Relaxed surfaces of Sc6SiS5 (C2/m)

Miller indices refer to the conventional cell with roughly a = 6.4 Å, b = 11.2 Å, c = 6.5 Å, beta = 109.3°. A slab's termination, or an adsorbate's site, needn't be the most stable one. Unless it was free, the lattice is the bulk crystal's, which may come from another functional.

A (131) slab (20 S, 24 Sc and 4 Si atoms), relaxed in RPBE:
48
Lattice="8.4167 0 0 3.3757 10.0915 0 0 0 22.9697" pbc="T T F"
Si 6.724 3.362 7.246
S 3.337 1.653 7.407
S 1.697 5.044 7.405
S 5.056 6.751 7.413
S 8.39 8.411 7.38
S 3.39 10.073 7.404
Sc 5.903 0.88 7.685
Sc 9.205 2.539 7.675
Sc 4.242 4.183 7.69
Sc 7.563 5.834 7.706
Sc 10.938 7.562 7.685
Sc 5.887 9.249 7.737
Sc 3.366 1.675 10.144
Sc 6.721 3.362 10.079
S 5.885 0.843 10.187
S 9.251 2.522 10.175
S 4.205 4.195 10.191
Sc 10.106 5.071 10.165
S 7.554 5.879 10.229
Sc 5.02 6.732 10.159
Si 10.936 7.564 10.206
Sc 8.435 8.395 10.16
S 5.909 9.245 10.206
Sc 11.777 10.06 10.159
S 6.744 3.361 12.741
Sc 5.863 0.845 12.809
Si 3.362 1.675 12.764
Sc 0.861 2.508 12.811
Sc 4.192 4.169 12.805
S 10.093 5.045 12.779
S 5.046 6.718 12.794
Sc 10.931 7.564 12.826
S 8.413 8.397 12.783
Sc 5.897 9.271 12.811
S 11.765 10.086 12.764
Sc 7.577 5.878 12.891
Sc 11.787 10.082 15.232
Sc 3.36 1.677 15.285
Sc 6.735 3.405 15.264
Sc 10.055 5.057 15.28
Sc 5.093 6.701 15.294
Sc 8.395 8.36 15.285
S 5.907 0.829 15.59
S 9.241 2.489 15.556
S 4.184 4.195 15.564
S 2.544 7.587 15.563
S 5.867 9.258 15.565
Si 7.574 5.877 15.724

A (131) slab with O added as an adsorbate (1 O, 20 S, 24 Sc and 4 Si atoms), relaxed in RPBE with the first 24 atoms held:
49
Lattice="8.4167 0 0 3.3757 10.0915 0 0 0 22.9697" pbc="T T F"
Si 6.724 3.362 5.996
S 8.39 8.411 6.13
S 3.337 1.653 6.157
S 1.697 5.044 6.155
S 5.056 6.751 6.163
S 3.39 10.073 6.154
Sc 5.903 0.88 6.435
Sc 9.205 2.539 6.425
Sc 4.242 4.183 6.44
Sc 10.938 7.562 6.435
Sc 7.563 5.834 6.456
Sc 5.887 9.249 6.487
Sc 6.721 3.362 8.829
S 5.885 0.843 8.937
Sc 3.366 1.675 8.894
S 9.251 2.522 8.925
S 4.205 4.195 8.941
Sc 10.106 5.071 8.915
Sc 5.02 6.732 8.909
Sc 8.435 8.395 8.91
Sc 11.777 10.06 8.909
S 7.554 5.879 8.979
Si 10.936 7.564 8.956
S 5.909 9.245 8.956
S 8.376 -0.001 11.506
Si 3.355 1.688 11.502
S 6.742 3.357 11.476
S 1.689 5.048 11.524
Sc 5.85 0.837 11.557
Sc 0.848 2.515 11.561
Sc 4.205 4.175 11.556
S 5.048 6.719 11.595
Sc 10.938 7.566 11.577
S 8.412 8.395 11.585
Sc 5.894 9.28 11.555
Sc 7.58 5.874 11.718
Sc 8.357 0.017 13.97
Sc 3.35 1.722 14.02
Sc 6.728 3.275 13.997
Sc 1.741 4.994 14.021
Sc 5.259 6.756 14.175
Sc 8.246 8.239 14.167
S 5.785 9.383 14.223
S 5.849 0.75 14.34
S 0.825 2.465 14.286
S 4.246 4.205 14.342
S 2.569 7.564 14.314
Si 7.685 5.648 14.509
O 6.99 7.019 15.358

A (131) slab with O added as an adsorbate (1 O, 20 S, 24 Sc and 4 Si atoms), relaxed in RPBE with the first 24 atoms held:
49
Lattice="8.4167 0 0 3.3757 10.0915 0 0 0 22.9697" pbc="T T F"
Si 6.724 3.362 5.996
S 8.39 8.411 6.13
S 3.337 1.653 6.157
S 1.697 5.044 6.155
S 5.056 6.751 6.163
S 3.39 10.073 6.154
Sc 5.903 0.88 6.435
Sc 9.205 2.539 6.425
Sc 4.242 4.183 6.44
Sc 10.938 7.562 6.435
Sc 7.563 5.834 6.456
Sc 5.887 9.249 6.487
Sc 6.721 3.362 8.829
S 5.885 0.843 8.937
Sc 3.366 1.675 8.894
S 9.251 2.522 8.925
S 4.205 4.195 8.941
Sc 10.106 5.071 8.915
Sc 5.02 6.732 8.909
Sc 8.435 8.395 8.91
Sc 11.777 10.06 8.909
S 7.554 5.879 8.979
Si 10.936 7.564 8.956
S 5.909 9.245 8.956
S 8.385 0 11.516
Si 3.365 1.675 11.508
S 6.736 3.339 11.537
Sc 4.189 4.173 11.548
S 10.082 5.052 11.516
S 5.05 6.723 11.527
Sc 5.852 0.827 11.562
Sc 0.865 2.508 11.551
Sc 10.931 7.572 11.583
S 8.404 8.378 11.551
Sc 5.899 9.272 11.569
Sc 7.551 5.844 11.819
Sc 3.356 1.698 14.028
Sc 1.723 5.126 14.001
Sc 5.044 6.805 14.01
Sc 3.389 10.09 13.983
Sc 8.382 8.333 14.086
Sc 6.738 3.422 14.226
S 5.905 0.816 14.322
S 0.863 2.5 14.266
S 4.168 4.228 14.269
S 10.961 7.621 14.321
S 5.871 9.292 14.321
Si 7.577 5.909 14.615
O 7.141 4.631 15.679
